Relaxed point defects in La3TaO7 (Cmcm)

Each is one defect in a periodic cell, named by the atoms that it adds and removes. Nearby atoms may have rearranged, and its site needn't be the most stable one. Unless it was free, the lattice is the bulk crystal's, which may come from another functional.

N in place of one O atom (La18NO41Ta6, charge -1), loosely relaxed in r2SCAN:
66
Lattice="5.5993 -3.7894 7.778 -5.5993 -3.7894 7.778 0 -7.5788 -7.778" pbc="T T T"
La -0.003 -7.368 -3.841
O -1.441 -7.77 -1.973
O 1.454 -7.77 -1.981
La -2.545 -9.851 -1.926
La 2.552 -9.848 -1.93
O 0.002 -3.282 -1.901
O -4.066 -8.706 -0.354
O 4.103 -8.746 -0.346
O -1.425 -5.189 -0.268
O 1.404 -5.21 -0.256
La 0.007 -7.71 0.025
Ta -0.003 -3.867 -0.022
La -0.007 -0.315 0.076
O -1.358 -9.9 0.247
O 1.375 -9.914 0.252
O -0.01 -11.889 1.92
O -4.14 -11.196 1.939
O 4.147 -11.191 1.936
La -3.072 -9.119 1.934
La 3.083 -9.113 1.936
O -1.474 -7.387 1.949
La -2.565 -5.301 1.949
O -0.016 -4.315 1.947
O 1.471 -7.394 1.958
La 2.561 -5.299 1.961
O 1.511 -10.189 3.562
O -1.461 -10.126 3.571
O 1.463 -2.499 3.603
O -1.416 -2.438 3.619
O 4.186 -6.156 3.663
O -4.209 -6.125 3.67
Ta -0.001 -11.387 3.927
La -0.01 -7.365 3.927
Ta -0.001 -3.766 3.883
O -1.359 -12.87 4.161
O 1.345 -12.898 4.165
O -4.188 -8.96 4.193
O 4.209 -8.978 4.191
O 1.357 -5.264 4.154
O -1.381 -5.237 4.155
O 0.003 -10.798 5.775
La -2.496 -9.874 5.847
O -1.465 -7.766 5.814
O 1.461 -7.78 5.796
La -3.079 -6.079 5.846
La 3.071 -6.092 5.847
O 0.016 -3.306 5.817
La 2.5 -9.884 5.853
O -4.141 -3.991 5.908
O 4.134 -4.001 5.893
O -1.447 -5.096 7.492
O 1.429 -5.13 7.505
La 0.005 -7.714 7.806
Ta 0.004 -3.806 7.786
Ta 0.002 -11.342 7.866
O -1.353 -9.807 8.018
O 1.343 -9.787 8.018
O -4.212 -6.196 8.079
O 4.212 -6.184 8.077
N 0.013 -11.877 9.715
O -1.451 -7.38 9.733
O 1.464 -7.371 9.738
La -2.511 -5.309 9.753
La 2.503 -5.292 9.771
Ta 0.003 -11.348 11.595
La 0.007 -7.53 11.72

N in place of one O atom (La18NO41Ta6, charge +1), loosely relaxed in r2SCAN:
66
Lattice="5.5993 -3.7894 7.778 -5.5993 -3.7894 7.778 0 -7.5788 -7.778" pbc="T T T"
La -0.077 -7.868 -3.954
La 2.52 -9.73 -1.95
O -1.496 -7.885 -1.994
O 1.453 -7.626 -2.028
La -2.542 -9.963 -1.941
O -0.261 -3.269 -1.926
O 4.169 -8.913 -0.27
O -1.158 -5.43 -0.257
O 1.627 -4.818 -0.346
O -4.252 -9.042 -0.245
Ta -0.032 -11.362 0.006
La -0.016 -7.681 -0.02
Ta -0.019 -3.773 -0.006
O 1.4 -9.977 0.228
O 1.124 -2.162 0.243
O -1.345 -9.854 0.254
O -0.043 -11.818 1.946
O 4.118 -11.299 1.854
La 3.022 -9.209 1.894
O 1.558 -7.4 1.894
La -2.405 -5.28 1.874
La 2.585 -5.318 1.91
O 0.102 -4.3 1.94
La -3.025 -8.979 1.952
O -1.346 -7.37 1.96
O -4.136 -11.051 2.061
O -3.866 -6.772 3.522
O 1.427 -9.981 3.64
O 4.347 -6.012 3.636
O -1.389 -2.444 3.616
O 1.381 -2.373 3.617
O -1.379 -9.922 3.651
Ta -0.003 -11.324 3.895
La 0.072 -7.55 3.905
Ta 5.427 -7.604 3.914
Ta 0.032 -3.851 3.896
O -1.41 -12.75 4.129
O 4.321 -9.133 4.131
O -1.37 -5.206 4.139
O 1.424 -5.232 4.138
O 1.35 -12.785 4.154
N -3.843 -8.11 4.253
O -4.19 -4.039 5.707
O 0.023 -10.882 5.844
La -2.484 -9.734 5.837
O 1.587 -7.808 5.842
O 0.057 -3.311 5.823
La 2.605 -9.892 5.857
O -1.294 -7.7 5.896
La -3.084 -6.136 5.885
La 3.003 -5.963 5.908
O 4.083 -3.892 5.942
O -1.576 -4.965 7.466
O 1.271 -5.269 7.574
La 0.067 -15.013 7.757
Ta -0.002 -11.367 7.789
La 0.079 -7.694 7.827
O -1.313 -9.888 8.016
O 1.479 -10.041 8.064
O 3.894 -6.606 8.164
O -1.506 -7.305 9.647
O -0.109 -11.853 9.739
La 2.474 -5.405 9.735
La -2.6 -5.242 9.702
O 1.424 -7.523 9.875
La -0.113 -7.356 11.707

N in place of one O atom (La18NO41Ta6, charge +3, atomic moments summing to 1.5 μB), loosely relaxed in r2SCAN:
66
Lattice="5.5993 -3.7894 7.778 -5.5993 -3.7894 7.778 0 -7.5788 -7.778" pbc="T T T"
La -0.043 -7.746 -3.932
La -2.537 -9.967 -1.997
La 2.53 -9.77 -1.964
O -1.547 -7.85 -1.977
O 1.385 -7.722 -1.959
O -0.056 -3.366 -1.989
O 3.914 -8.486 -0.379
O 1.567 -5.069 -0.31
O -1.256 -5.317 -0.221
La 0.009 -7.635 -0.009
Ta 0.036 -3.832 -0.021
La 0.082 -0.19 -0.025
O -1.447 -10.029 0.201
O 1.349 -9.923 0.21
La -3.098 -9.026 1.536
O 4.099 -11.249 1.871
La 3.002 -9.178 1.882
O 1.581 -7.321 1.887
La 2.573 -5.208 1.932
O 0.062 -4.283 1.931
O -0.01 -11.786 1.987
O -4.133 -11.127 1.958
O -1.332 -7.545 2.039
La -2.441 -5.458 1.951
O 1.193 -9.865 3.624
O -4.216 -6.343 3.6
O 4.183 -6.097 3.614
O -1.377 -2.414 3.613
O 1.406 -2.372 3.636
Ta 5.407 -7.505 3.827
Ta 0.176 -11.463 3.936
La 0.13 -7.408 3.948
Ta 0.028 -3.808 3.878
O -2.96 -9.018 4.008
O 1.294 -12.95 4.132
O 4.192 -9.007 4.113
O -1.337 -5.235 4.144
O 1.425 -5.201 4.135
O -1.669 -11.859 4.192
N -4.211 -9.083 4.218
O -1.333 -7.871 5.835
La -3.013 -6.239 5.83
O -4.051 -4.159 5.766
O 4.193 -3.857 5.778
O 0.014 -3.344 5.823
O 0.231 -10.845 5.867
La 2.639 -9.786 5.88
O 1.572 -7.716 5.943
La 3.049 -5.938 5.881
La -2.359 -10.063 6.169
O 1.078 -13.075 7.416
O -1.334 -5.251 7.534
O 1.427 -5.161 7.555
Ta 0.053 -11.397 7.784
La -0.014 -7.428 7.786
Ta 0.019 -3.8 7.766
O 4.225 -6.238 8.007
O -4.217 -6.148 8.017
O -0.999 -9.738 8.132
O 1.806 -10.575 8.164
O -0.106 -11.94 9.717
O 1.543 -7.545 9.674
La 2.613 -5.455 9.666
La -2.538 -5.233 9.725
O -1.425 -7.27 9.877
La 0.134 -7.829 11.613

N in place of one O atom (La18NO41Ta6, atomic moments summing to 0.7 μB), loosely relaxed in r2SCAN:
66
Lattice="5.5993 -3.7894 7.778 -5.5993 -3.7894 7.778 0 -7.5788 -7.778" pbc="T T T"
La 0.002 -7.462 -3.847
Ta 0.003 -3.789 -3.828
La -2.535 -9.858 -1.935
La 2.543 -9.854 -1.938
O -1.464 -7.777 -1.941
O 1.469 -7.772 -1.942
O -0.001 -3.272 -1.9
O -4.173 -8.929 -0.284
O 4.181 -8.934 -0.302
O -1.43 -5.125 -0.26
O 1.43 -5.124 -0.264
Ta 0.004 -11.371 0.009
La 0.004 -7.706 0.031
Ta -0.001 -3.809 0.03
La 0.001 -0.156 0.038
O -1.358 -9.894 0.254
O 1.369 -9.902 0.252
O 0 -11.871 1.921
O -4.142 -11.163 1.947
O 4.147 -11.16 1.95
La -3.026 -9.098 1.952
La 3.042 -9.089 1.952
O -1.454 -7.379 1.952
O 1.454 -7.379 1.953
La -2.555 -5.32 1.96
La 2.549 -5.317 1.96
O 0.002 -4.291 1.953
O -1.446 -10.071 3.594
O 1.455 -10.079 3.592
O 4.172 -6.258 3.63
O -1.429 -2.451 3.615
O 1.427 -2.447 3.616
O -4.176 -6.237 3.65
Ta 0.002 -11.364 3.884
La 0 -7.391 3.931
Ta 0 -3.768 3.901
O -1.361 -12.846 4.142
O 1.362 -12.847 4.147
O -4.232 -9.046 4.154
O 4.237 -9.047 4.173
O -1.37 -5.239 4.156
O 1.373 -5.237 4.157
O -0.001 -10.845 5.78
La -2.537 -9.845 5.838
La 2.544 -9.844 5.834
O -1.458 -7.77 5.837
O 1.459 -7.77 5.829
O -4.143 -3.983 5.842
O 4.142 -3.989 5.835
O 0.003 -3.29 5.822
La -3.061 -6.054 5.868
La 3.064 -6.059 5.864
O -1.444 -5.09 7.496
O 1.437 -5.106 7.498
Ta 0.002 -11.402 7.738
La 0.007 -7.745 7.818
O -1.367 -9.927 8.029
O 1.366 -9.912 8.015
O -4.226 -6.127 8.065
O 4.228 -6.123 8.064
N -0.011 -11.816 9.72
O -1.462 -7.389 9.714
O 1.467 -7.385 9.717
La -2.536 -5.306 9.733
La 2.539 -5.3 9.736
La 0.003 -7.447 11.699

N in place of one O atom (La18NO41Ta6, charge +2, atomic moments summing to 0.7 μB), loosely relaxed in r2SCAN:
66
Lattice="5.5993 -3.7894 7.778 -5.5993 -3.7894 7.778 0 -7.5788 -7.778" pbc="T T T"
La -0.077 -7.885 -3.964
O 1.463 -7.613 -2.05
La 2.526 -9.724 -1.957
O -1.487 -7.86 -2.013
O -0.177 -3.292 -1.969
La -2.53 -9.945 -1.944
O 1.607 -4.873 -0.352
O 4.187 -8.925 -0.26
O -1.179 -5.399 -0.272
O -4.233 -9.052 -0.249
Ta -0.007 -11.337 0.005
La -0.001 -7.626 -0.044
Ta -0.004 -3.775 -0.021
O 1.399 -9.951 0.216
O -1.317 -9.785 0.239
O 1.169 -2.186 0.242
O -0.052 -11.794 1.943
O 4.113 -11.293 1.868
La 2.99 -9.217 1.879
La -2.934 -9.069 1.867
O 1.541 -7.389 1.898
La -2.384 -5.263 1.867
La 2.558 -5.299 1.907
O 0.09 -4.295 1.927
O -1.377 -7.359 1.963
O -4.131 -11.072 2.052
O 1.394 -9.959 3.641
O -3.889 -6.761 3.599
O 4.287 -6.007 3.624
O -1.389 -2.446 3.608
O 1.384 -2.384 3.613
O -1.413 -9.934 3.671
Ta -0.002 -11.32 3.894
Ta 5.325 -7.573 3.878
La 0.054 -7.541 3.917
Ta 0.029 -3.852 3.899
O -1.401 -12.759 4.133
O 4.213 -9.061 4.124
O -1.375 -5.208 4.144
O 1.405 -5.246 4.135
O 1.352 -12.771 4.15
N -3.837 -8.017 4.193
O -4.182 -4.035 5.715
La 2.576 -9.894 5.85
O 0.06 -3.304 5.816
O 0.019 -10.888 5.856
La -2.444 -9.769 5.892
O 1.573 -7.803 5.853
O -1.31 -7.706 5.934
La 2.984 -5.955 5.916
O 4.085 -3.895 5.934
La -3 -6.058 5.98
O -1.619 -4.854 7.478
O 1.258 -5.249 7.571
La 0.052 -15.036 7.766
Ta 0.018 -11.392 7.795
La 0.112 -7.772 7.862
O 1.472 -10.035 8.074
O -1.305 -9.922 8.053
O 3.938 -6.549 8.122
O -1.487 -7.314 9.639
La 2.485 -5.404 9.732
La -2.589 -5.268 9.725
O -0.059 -11.872 9.762
O 1.442 -7.527 9.89
La -0.106 -7.339 11.719

Sc in place of one Ta atom (La18O42ScTa5, charge -2), loosely relaxed in r2SCAN:
66
Lattice="5.5993 -3.7894 7.778 -5.5993 -3.7894 7.778 0 -7.5788 -7.778" pbc="T T T"
La 0.004 -7.684 -3.918
O -1.458 -7.791 -1.996
O 1.462 -7.795 -1.995
La -2.538 -9.869 -1.908
La 2.538 -9.874 -1.914
O 0.003 -3.292 -1.902
O -1.345 -5.328 -0.263
O 1.341 -5.337 -0.262
O -4.152 -9.111 -0.248
O 4.155 -9.112 -0.249
Ta 0.001 -11.298 0.019
La 0.001 -7.578 0.006
Ta 0.001 -3.858 -0.018
O -1.341 -9.823 0.262
O 1.344 -9.822 0.262
O 0.003 -11.865 1.903
La -3.061 -9.086 1.944
La 3.061 -9.081 1.947
La -2.538 -5.287 1.913
La 2.535 -5.287 1.911
O -4.13 -11.185 1.954
O 4.129 -11.184 1.955
O -1.464 -7.365 1.996
O 1.464 -7.365 1.999
O 0 -4.332 1.965
O -1.432 -10.039 3.579
O 1.43 -10.034 3.58
O -1.39 -2.39 3.6
O 1.392 -2.391 3.601
O -4.221 -6.125 3.651
O 4.225 -6.121 3.651
Ta 0 -11.371 3.924
La -0.002 -7.475 3.912
Ta 0 -3.79 3.889
O -1.375 -12.824 4.127
O 1.378 -12.821 4.128
O -4.17 -8.911 4.2
O 4.165 -8.905 4.202
O -1.39 -5.189 4.178
O 1.391 -5.188 4.179
O 0 -10.824 5.768
La -2.542 -9.864 5.831
La 2.538 -9.865 5.834
O -1.467 -7.763 5.828
O 1.466 -7.762 5.826
La -3.079 -6.05 5.846
La 3.08 -6.053 5.845
O -4.156 -3.986 5.838
O 4.159 -3.988 5.839
O -0.001 -3.246 5.813
O -1.497 -4.963 7.462
O 1.503 -4.957 7.46
La 0.005 -14.858 7.752
Sc -0.002 -11.37 7.778
La 0.003 -7.891 7.812
O -1.448 -9.843 8.027
O 1.447 -9.843 8.028
O -4.094 -6.411 8.096
O 4.106 -6.4 8.093
O -1.445 -7.381 9.715
O 1.445 -7.381 9.715
La -2.52 -5.312 9.711
La 2.521 -5.318 9.711
O -0.001 -11.913 9.79
Ta 0 -11.364 11.633
La 0.002 -7.578 11.664

Sc in place of one Ta atom (La18O42ScTa5), loosely relaxed in r2SCAN:
66
Lattice="5.5993 -3.7894 7.778 -5.5993 -3.7894 7.778 0 -7.5788 -7.778" pbc="T T T"
La -0.065 -7.57 -3.887
La 2.47 -9.813 -1.997
O 1.353 -7.748 -1.992
La -2.584 -9.856 -1.92
O -1.535 -7.773 -1.938
O -0.045 -3.301 -1.932
O 3.803 -8.241 -0.358
O 1.462 -5.143 -0.254
O -4.213 -9.229 -0.233
O -1.326 -5.263 -0.244
Ta -0.001 -11.337 0.022
La -0.058 -7.577 0.001
Ta 0.001 -3.819 -0.021
O -1.323 -9.891 0.246
O 1.464 -10.018 0.258
O 4.187 -11.103 1.819
O -0.045 -11.856 1.934
O -1.535 -7.383 1.941
La -2.583 -5.298 1.923
O 0.018 -4.274 1.949
O -4.09 -11.263 2.04
La -3.045 -9.179 1.957
La 3.071 -9.033 1.974
O 1.352 -7.408 1.996
La 2.473 -5.343 1.999
O 1.533 -10.102 3.541
O -1.3 -9.886 3.642
O 4.145 -6.277 3.596
O -4.275 -6.068 3.646
O 1.424 -2.43 3.628
O -1.369 -2.349 3.62
Ta -5.563 -7.588 3.843
Ta 0.037 -11.358 3.936
La -0.064 -7.589 3.892
Ta -0.023 -3.788 3.889
O 1.323 -12.878 4.134
O 4.3 -9.059 4.135
O -1.455 -12.668 4.183
O -4.068 -8.845 4.238
O -1.367 -5.23 4.159
O 1.426 -5.143 4.152
O 1.512 -7.681 5.737
O 0.138 -10.8 5.776
La -2.528 -9.915 5.805
La 2.554 -9.766 5.82
La -3.053 -6.14 5.821
La 3.101 -5.977 5.815
O -4.098 -4.066 5.802
O 0.018 -3.303 5.831
O 4.171 -3.867 5.9
O -1.417 -7.843 5.959
O -1.399 -5.154 7.497
O 1.387 -5.214 7.529
La 0.142 -7.386 7.745
Sc 0.245 -11.367 7.778
La -5.456 -3.986 7.808
O 1.387 -9.715 8.012
O -4.21 -6.156 8.029
O -1.8 -10.71 8.136
O 4.202 -6.211 8.06
O -1.426 -7.498 9.657
La -2.5 -5.389 9.742
La 2.547 -5.224 9.736
O 0.139 -11.932 9.78
O 1.499 -7.299 9.755
La 0.063 -7.581 11.669

Sc in place of one Ta atom (La18O42ScTa5, charge -1, atomic moments summing to 0.9 μB), loosely relaxed in r2SCAN:
66
Lattice="5.5993 -3.7894 7.778 -5.5993 -3.7894 7.778 0 -7.5788 -7.778" pbc="T T T"
La -0.078 -7.692 -3.904
La 2.507 -9.818 -1.962
O 1.38 -7.738 -1.983
La -2.605 -9.873 -1.896
O -1.524 -7.791 -1.937
O -0.072 -3.273 -1.918
O 3.974 -8.662 -0.378
O -1.326 -5.274 -0.258
O 1.449 -5.118 -0.266
O -4.196 -9.234 -0.211
Ta -0.023 -11.355 0.012
La -0.055 -7.571 0.002
Ta -0.022 -3.799 -0.011
O 1.455 -10.046 0.269
O -1.323 -9.88 0.26
O 4.194 -11.134 1.843
O -0.072 -11.884 1.921
La 3.114 -9.03 1.915
O -1.526 -7.364 1.938
La -2.606 -5.282 1.9
La -3.047 -9.16 1.977
O 1.381 -7.419 1.987
La 2.508 -5.342 1.964
O -0.004 -4.276 1.952
O -4.095 -11.238 2.064
O 1.621 -10.266 3.491
O -1.267 -9.891 3.642
O 4.148 -6.253 3.62
O -4.304 -5.997 3.643
O 1.382 -2.405 3.625
O -1.391 -2.349 3.627
Ta 0.035 -11.369 3.926
Ta -5.564 -7.577 3.853
La -0.079 -7.474 3.9
Ta -0.027 -3.789 3.889
O 1.293 -12.946 4.136
O 4.331 -9.05 4.138
O -1.455 -12.688 4.159
O -1.388 -5.232 4.153
O 1.388 -5.164 4.156
O -3.975 -8.674 4.29
O 1.505 -7.706 5.711
O 0.168 -10.809 5.761
La 2.55 -9.787 5.801
La -3.097 -6.17 5.813
La 3.092 -5.993 5.823
O -4.111 -4.071 5.823
O -0.006 -3.302 5.828
La -2.486 -9.916 5.862
O -1.405 -7.812 5.937
O 4.165 -3.911 5.893
O 1.345 -5.24 7.519
O -1.456 -5.121 7.483
Sc 0.158 -11.368 7.778
La 0.125 -7.487 7.755
La -5.477 -3.88 7.801
O 1.402 -9.712 7.99
O -4.252 -6.13 8.037
O 4.144 -6.245 8.076
O -1.63 -10.291 8.157
O -1.435 -7.455 9.664
O 1.486 -7.294 9.736
La -2.511 -5.371 9.734
La 2.503 -5.196 9.741
O 0.17 -11.925 9.796
La 0.045 -7.584 11.669

Mn in place of one Ta atom (La18MnO42Ta5, charge +2, atomic moments summing to 1.9 μB), loosely relaxed in r2SCAN:
66
Lattice="5.5993 -3.7894 7.778 -5.5993 -3.7894 7.778 0 -7.5788 -7.778" pbc="T T T"
La 0.007 -7.362 -3.869
Ta 0 -3.78 -3.871
La -2.489 -9.849 -2.001
La 2.494 -9.845 -1.996
O -1.474 -7.763 -1.982
O 1.473 -7.764 -1.981
O -0.005 -3.356 -1.968
O -1.427 -5.247 -0.246
O 1.427 -5.245 -0.244
Ta 0 -11.345 0.036
La -0.004 -7.605 -0.007
Ta -0.002 -3.913 0.007
La 0.003 -0.384 0.057
O -1.405 -9.938 0.222
O 1.402 -9.937 0.228
O 0.003 -11.832 1.944
O -4.134 -11.181 1.885
O 4.133 -11.17 1.883
O -1.483 -7.388 1.933
O 1.468 -7.383 1.926
O -0.004 -4.335 1.934
La -3.043 -9.114 1.962
La 3.042 -9.092 1.971
La -2.547 -5.287 2.012
La 2.533 -5.291 2.022
O -1.43 -10.005 3.624
O 1.42 -9.994 3.625
O -4.182 -6.257 3.6
O 4.157 -6.291 3.584
O 1.469 -2.552 3.591
O -1.433 -2.508 3.593
La 0 -7.521 3.904
Ta -0.001 -3.818 3.899
Ta -0.001 -11.357 3.956
O 4.246 -9.058 4.097
O -4.234 -9.041 4.094
O -1.378 -5.276 4.145
O 1.359 -5.298 4.144
O -1.368 -12.811 4.159
O 1.378 -12.803 4.157
O 0 -10.846 5.828
La -3.047 -6.066 5.831
La 3.041 -6.073 5.826
O 0.003 -3.317 5.813
La -2.448 -9.903 5.872
La 2.443 -9.899 5.874
O -1.476 -7.784 5.853
O 1.475 -7.785 5.851
O -4.124 -3.959 5.884
O 4.127 -3.965 5.876
O -1.435 -12.267 7.473
O 1.423 -12.269 7.458
O -1.387 -5.18 7.523
O 1.389 -5.176 7.52
La 0.011 -7.395 7.77
Mn -0.002 -11.416 7.872
O -4.226 -6.234 8.035
O 4.227 -6.229 8.031
O -1.041 -9.882 8.101
O 1.089 -9.884 8.112
O 0.006 -11.911 9.598
O -1.453 -7.377 9.736
O 1.461 -7.367 9.74
La -2.528 -5.305 9.741
La 2.531 -5.305 9.734
La 0.011 -7.42 11.722

Mn in place of one Ta atom (La18MnO42Ta5, atomic moments summing to 2 μB), loosely relaxed in r2SCAN:
66
Lattice="5.5993 -3.7894 7.778 -5.5993 -3.7894 7.778 0 -7.5788 -7.778" pbc="T T T"
La -0.008 -7.659 -3.93
La -2.567 -9.842 -1.959
La 2.531 -9.847 -1.997
O -1.467 -7.76 -1.963
O 1.464 -7.76 -1.956
O -0.013 -3.328 -1.948
O -4.266 -9.114 -0.302
O -1.383 -5.295 -0.231
O 1.372 -5.275 -0.236
Ta -0.005 -11.275 0.025
La -0.002 -7.455 -0.031
Ta -0.009 -3.795 -0.026
O 1.437 -9.969 0.25
O -1.407 -9.937 0.268
La -3.148 -9.012 1.848
O 4.116 -11.158 1.917
O -4.143 -11.14 1.93
La 3.097 -9.054 1.903
O -0.01 -11.815 1.964
O -1.452 -7.377 1.978
O 1.458 -7.381 1.972
La -2.507 -5.304 1.967
La 2.507 -5.299 1.965
O 0.002 -4.282 1.964
O -4.238 -6.138 3.602
O 4.221 -6.108 3.626
O -1.377 -2.313 3.615
O 1.35 -2.291 3.622
O -1.365 -9.923 3.672
O 1.366 -9.934 3.669
La -0.009 -7.804 3.849
Ta 5.578 -7.602 3.824
Ta -0.014 -3.767 3.887
Ta -0.009 -11.392 3.954
O -1.439 -12.728 4.148
O 1.409 -12.744 4.143
O -4.203 -8.923 4.126
O 4.146 -8.908 4.147
O -1.451 -5.082 4.166
O 1.454 -5.053 4.178
La -2.52 -9.864 5.832
La 2.506 -9.879 5.846
O -1.483 -7.76 5.844
La -3.103 -6.061 5.804
La 3.065 -6.062 5.816
O -4.154 -3.994 5.787
O 4.128 -3.977 5.822
O -0.005 -3.271 5.846
O -0.011 -10.897 5.907
O 1.454 -7.784 5.888
O -1.27 -12.773 7.484
O -1.394 -5.164 7.513
O 1.356 -5.19 7.519
La 0.009 -14.935 7.715
La -0.041 -7.252 7.711
Mn -0.073 -11.358 7.79
O -4.182 -6.275 8.044
O 1.439 -10.457 8.097
O -1.348 -10.179 8.074
O 4.128 -6.323 8.053
O -0.067 -11.881 9.689
O -1.489 -7.373 9.684
O 1.445 -7.416 9.658
La -2.566 -5.27 9.716
La 2.542 -5.307 9.713
La -0.014 -7.713 11.599

Mn in place of one Ta atom (La18MnO42Ta5, charge -2, atomic moments summing to 3.9 μB), loosely relaxed in r2SCAN:
66
Lattice="5.5993 -3.7894 7.778 -5.5993 -3.7894 7.778 0 -7.5788 -7.778" pbc="T T T"
La 0.003 -7.526 -3.919
O -1.451 -7.788 -2.018
O 1.45 -7.789 -2.018
La -2.517 -9.863 -1.94
La 2.516 -9.86 -1.943
O 0.001 -3.323 -1.893
O -4.208 -8.971 -0.298
O 4.216 -8.96 -0.299
O -1.353 -5.363 -0.241
O 1.349 -5.366 -0.242
Ta 0.001 -11.277 0.02
La 0.003 -7.579 0.002
Ta 0 -3.881 -0.019
O -1.348 -9.793 0.242
O 1.353 -9.794 0.242
O 0.002 -11.836 1.893
O -4.118 -11.157 1.906
O 4.117 -11.154 1.907
La -3.093 -9.034 1.923
La 3.093 -9.03 1.923
La -2.518 -5.293 1.944
La 2.515 -5.298 1.941
O -1.452 -7.368 2.017
O 1.451 -7.37 2.021
O 0 -4.352 1.973
O -1.422 -9.983 3.567
O 1.423 -9.983 3.568
O -1.405 -2.407 3.586
O 1.407 -2.408 3.587
O -4.211 -6.166 3.656
O 4.214 -6.163 3.658
Ta 0 -11.344 3.923
La -0.002 -7.618 3.92
Ta 0 -3.79 3.889
O -1.385 -12.786 4.122
O 1.387 -12.785 4.122
O -4.179 -8.968 4.21
O 4.177 -8.966 4.21
O -1.402 -5.179 4.191
O 1.404 -5.178 4.194
O 0.001 -10.741 5.732
O -4.156 -3.968 5.841
O 4.156 -3.966 5.84
O 0 -3.228 5.805
La -2.507 -9.917 5.855
La 2.505 -9.912 5.856
O -1.48 -7.792 5.874
O 1.48 -7.791 5.872
La -3.069 -6.054 5.859
La 3.069 -6.056 5.862
O -1.508 -4.924 7.455
O 1.511 -4.921 7.454
La 0 -14.744 7.726
Mn 0.001 -11.367 7.779
La 0.005 -7.994 7.834
O -1.391 -9.974 8.076
O 1.386 -9.988 8.078
O -4.086 -6.449 8.103
O 4.095 -6.442 8.101
O -1.443 -7.402 9.716
O 1.445 -7.401 9.716
La -2.529 -5.313 9.699
La 2.532 -5.316 9.697
O -0.001 -11.996 9.824
Ta 0 -11.392 11.633
La 0.003 -7.577 11.666

Mn in place of one Ta atom (La18MnO42Ta5, charge -4, atomic moments summing to 4 μB), loosely relaxed in r2SCAN:
66
Lattice="5.5993 -3.7894 7.778 -5.5993 -3.7894 7.778 0 -7.5788 -7.778" pbc="T T T"
La -0.001 -7.781 -3.931
O -1.468 -7.802 -2.004
O 1.469 -7.802 -2.004
La -2.514 -9.917 -1.888
La 2.515 -9.922 -1.885
O -0.003 -3.259 -1.897
O -4.097 -9.145 -0.265
O 4.096 -9.149 -0.263
O -1.329 -5.381 -0.29
O 1.331 -5.378 -0.291
Ta 0.001 -11.273 0.013
La 0 -7.58 0.007
Ta 0.001 -3.891 -0.009
O -1.33 -9.787 0.299
O 1.327 -9.778 0.299
O 0.008 -11.924 1.892
O -4.146 -11.178 1.949
La -3.082 -9.063 1.934
La 3.082 -9.061 1.933
La -2.52 -5.239 1.887
La 2.52 -5.238 1.888
O 4.141 -11.176 1.951
O -1.467 -7.353 2.021
O 1.469 -7.351 2.02
O 0.002 -4.357 1.953
O -1.524 -10.234 3.523
O 1.501 -10.2 3.533
O -4.237 -6.065 3.637
O 4.233 -6.075 3.634
O -1.383 -2.327 3.59
O 1.384 -2.327 3.594
Ta 0 -11.43 3.935
La 0.002 -7.278 3.943
Ta 0 -3.762 3.886
O -1.346 -12.932 4.143
O 1.355 -12.918 4.145
O -4.109 -8.801 4.235
O 4.126 -8.822 4.229
O -1.387 -5.209 4.191
O 1.39 -5.209 4.194
O -0.008 -10.794 5.74
La -2.514 -9.886 5.842
La 2.514 -9.887 5.843
O -1.459 -7.763 5.811
O 1.465 -7.76 5.813
O -0.003 -3.216 5.831
La -3.112 -6.084 5.852
La 3.114 -6.079 5.855
O -4.152 -4.011 5.855
O 4.16 -4.011 5.853
O -1.529 -4.922 7.443
O 1.547 -4.901 7.435
La 0.001 -14.766 7.734
Mn 0 -11.364 7.776
La -0.002 -7.955 7.823
O -1.496 -9.787 8.037
O 1.497 -9.784 8.035
O -4.068 -6.453 8.116
O 4.06 -6.464 8.12
O -1.445 -7.358 9.704
O 1.443 -7.358 9.704
La -2.49 -5.274 9.719
La 2.496 -5.28 9.713
O 0.006 -11.943 9.804
Ta 0.002 -11.331 11.618
La 0.001 -7.567 11.67

Mn in place of one Ta atom (La18MnO42Ta5, charge -3, atomic moments summing to 4.8 μB), loosely relaxed in r2SCAN:
66
Lattice="5.5993 -3.7894 7.778 -5.5993 -3.7894 7.778 0 -7.5788 -7.778" pbc="T T T"
La 0.023 -7.496 -3.892
O -1.455 -7.787 -2.012
O 1.464 -7.792 -1.986
La -2.528 -9.871 -1.915
La 2.514 -9.894 -1.911
O 0.009 -3.307 -1.907
O 4.098 -9.158 -0.279
O -4.106 -9.147 -0.281
O -1.323 -5.356 -0.268
O 1.34 -5.348 -0.267
Ta -0.007 -11.287 0.031
La 0 -7.578 0.004
Ta 0.007 -3.874 -0.029
O -1.336 -9.808 0.265
O 1.322 -9.802 0.266
O -0.009 -11.854 1.904
O -4.119 -11.159 1.949
La 3.086 -9.061 1.907
La -3.086 -9.042 1.902
La -2.514 -5.257 1.912
La 2.529 -5.282 1.914
O 4.137 -11.179 1.963
O -1.459 -7.358 1.984
O 1.458 -7.369 2.007
O 0.022 -4.35 1.962
O -1.404 -9.971 3.577
O 1.436 -10.018 3.571
O -4.193 -6.18 3.641
O 4.223 -6.159 3.644
O -1.46 -2.49 3.57
O 1.363 -2.373 3.59
Ta -0.001 -11.344 3.942
La -0.019 -7.569 3.904
Ta 0 -3.792 3.889
O -1.4 -12.778 4.137
O 1.369 -12.803 4.133
O -4.199 -8.989 4.2
O 4.181 -8.952 4.205
O -1.351 -5.244 4.186
O 1.434 -5.143 4.201
O 0.003 -10.772 5.764
O -1.477 -7.781 5.835
O 1.467 -7.768 5.82
La -3.063 -6.061 5.845
La 3.074 -6.059 5.842
O -4.149 -3.998 5.812
O 4.164 -3.997 5.819
O -0.022 -3.24 5.812
La -2.502 -9.897 5.878
La 2.511 -9.887 5.873
O -1.512 -4.943 7.464
O 1.523 -4.912 7.455
La 0.001 -14.773 7.731
Mn 0.002 -11.369 7.779
La 0 -7.961 7.834
O -1.49 -9.801 8.062
O 1.503 -9.789 8.059
O 4.077 -6.457 8.102
O -4.092 -6.422 8.095
O -1.451 -7.368 9.745
O 1.433 -7.368 9.735
La -2.539 -5.307 9.718
La 2.527 -5.308 9.72
O 0 -11.969 9.792
Ta 0.003 -11.383 11.611
La 0 -7.557 11.668
